Relaxed surfaces of Mn2Fe3Ga3 (Pmmm)

Miller indices refer to the conventional cell with roughly a = 3.6 Å, b = 3.7 Å, c = 7.6 Å. A slab's termination, or an adsorbate's site, needn't be the most stable one. Unless it was free, the lattice is the bulk crystal's, which may come from another functional.

A (112) slab with CH3 added as an adsorbate (CFe24Ga24H3Mn16, net moment 103.1 μB), relaxed in RPBE with the first 32 atoms held:
68
Lattice="-10.4631 0 0 -5.2057 -9.3277 0 0 0 20.8991" pbc="T T F"
Ga -11.741 -6.908 5.637
Ga -6.51 -6.908 5.637
Ga -10.382 -0.006 5.61
Ga -5.15 -0.006 5.61
Ga -7.868 -4.461 5.82
Ga -2.636 -4.461 5.82
Mn -10.452 -4.599 5.942
Mn -5.22 -4.599 5.942
Mn -13.005 -9.207 5.995
Mn -7.773 -9.207 5.995
Fe -9.127 -6.918 6.041
Fe -3.896 -6.918 6.041
Fe -9.19 -2.269 6.075
Fe -3.959 -2.269 6.075
Fe -11.708 -2.243 6.063
Fe -6.476 -2.243 6.063
Ga -14.345 -8.356 8.13
Ga -9.114 -8.356 8.13
Fe -11.699 -8.297 8.072
Fe -6.467 -8.297 8.072
Mn -13.038 -6.001 8.077
Mn -7.807 -6.001 8.077
Fe -11.733 -3.675 8.092
Fe -9.114 -3.686 8.133
Fe -6.501 -3.675 8.092
Fe -3.882 -3.686 8.133
Ga -7.82 -1.432 8.103
Ga -2.589 -1.432 8.103
Mn -10.435 -1.303 8.098
Mn -5.204 -1.303 8.098
Ga -10.437 -5.933 8.175
Ga -5.206 -5.933 8.175
Ga -10.406 -2.867 10.222
Ga -5.175 -2.87 10.228
Mn -10.426 -7.484 10.303
Mn -5.181 -7.486 10.299
Ga -13.036 -7.364 10.302
Ga -7.804 -7.37 10.296
Fe -11.716 -5.129 10.278
Fe -9.103 -5.12 10.298
Fe -6.503 -5.115 10.262
Fe -3.886 -5.137 10.319
Mn -7.806 -2.8 10.317
Mn -2.573 -2.804 10.299
Fe -9.14 -0.495 10.341
Fe -3.921 -0.505 10.315
Ga -6.519 -0.438 10.278
Ga -1.272 -0.446 10.251
Fe -9.168 -6.552 12.33
Fe -6.418 -6.54 12.316
Fe -6.487 -1.885 12.348
Fe -1.262 -1.892 12.339
Mn -13.056 -8.873 12.447
Mn -7.824 -8.929 12.385
Fe -11.726 -6.58 12.39
Fe -3.866 -6.607 12.406
Ga -2.517 -4.321 12.504
Mn -10.398 -4.217 12.457
Mn -5.159 -4.225 12.466
Ga -7.747 -4.345 12.574
Ga -10.44 -8.836 12.691
Ga -5.259 -8.829 12.7
Ga -9.098 -1.886 12.735
Ga -3.874 -1.91 12.757
C -13.034 -7.28 14.086
H -13.904 -6.731 14.517
H -12.135 -6.746 14.479
H -13.024 -8.271 14.591

A (112) slab with CH3 added as an adsorbate (CFe24Ga24H3Mn16, net moment 103.9 μB), relaxed in RPBE with the first 32 atoms held:
68
Lattice="-10.4631 0 0 -5.2057 -9.3277 0 0 0 20.8991" pbc="T T F"
Ga -11.741 -6.908 5.637
Ga -6.51 -6.908 5.637
Ga -10.382 -0.006 5.61
Ga -5.15 -0.006 5.61
Ga -7.868 -4.461 5.82
Ga -2.636 -4.461 5.82
Mn -10.452 -4.599 5.942
Mn -5.22 -4.599 5.942
Mn -13.005 -9.207 5.995
Mn -7.773 -9.207 5.995
Fe -9.127 -6.918 6.041
Fe -3.896 -6.918 6.041
Fe -9.19 -2.269 6.075
Fe -3.959 -2.269 6.075
Fe -11.708 -2.243 6.063
Fe -6.476 -2.243 6.063
Ga -14.345 -8.356 8.13
Ga -9.114 -8.356 8.13
Fe -11.699 -8.297 8.072
Fe -6.467 -8.297 8.072
Mn -13.038 -6.001 8.077
Mn -7.807 -6.001 8.077
Fe -11.733 -3.675 8.092
Fe -9.114 -3.686 8.133
Fe -6.501 -3.675 8.092
Fe -3.882 -3.686 8.133
Ga -7.82 -1.432 8.103
Ga -2.589 -1.432 8.103
Mn -10.435 -1.303 8.098
Mn -5.204 -1.303 8.098
Ga -10.437 -5.933 8.175
Ga -5.206 -5.933 8.175
Ga -10.406 -2.874 10.248
Ga -5.176 -2.858 10.221
Mn -10.408 -7.486 10.32
Mn -5.186 -7.491 10.288
Ga -13.014 -7.354 10.322
Ga -7.817 -7.352 10.323
Fe -11.729 -5.116 10.284
Fe -9.109 -5.121 10.326
Fe -6.491 -5.111 10.255
Fe -3.89 -5.119 10.295
Mn -7.807 -2.792 10.305
Mn -2.574 -2.797 10.3
Fe -9.147 -0.497 10.317
Fe -3.908 -0.5 10.313
Ga -6.504 -0.438 10.261
Ga -1.271 -0.437 10.266
Fe -6.443 -6.519 12.311
Fe -3.906 -6.544 12.324
Fe -6.505 -1.891 12.343
Fe -1.269 -1.895 12.337
Mn -13.059 -8.914 12.414
Mn -7.834 -8.901 12.4
Fe -11.65 -6.51 12.418
Fe -9.174 -6.52 12.431
Ga -7.731 -4.31 12.526
Ga -2.539 -4.31 12.526
Mn -10.404 -4.209 12.519
Mn -5.167 -4.201 12.457
Ga -10.468 -8.846 12.715
Ga -9.124 -1.887 12.747
Ga -3.878 -1.891 12.749
Ga -5.246 -8.79 12.771
C -10.385 -5.82 14.186
H -11.27 -6.337 14.611
H -9.498 -6.339 14.609
H -10.386 -4.809 14.651
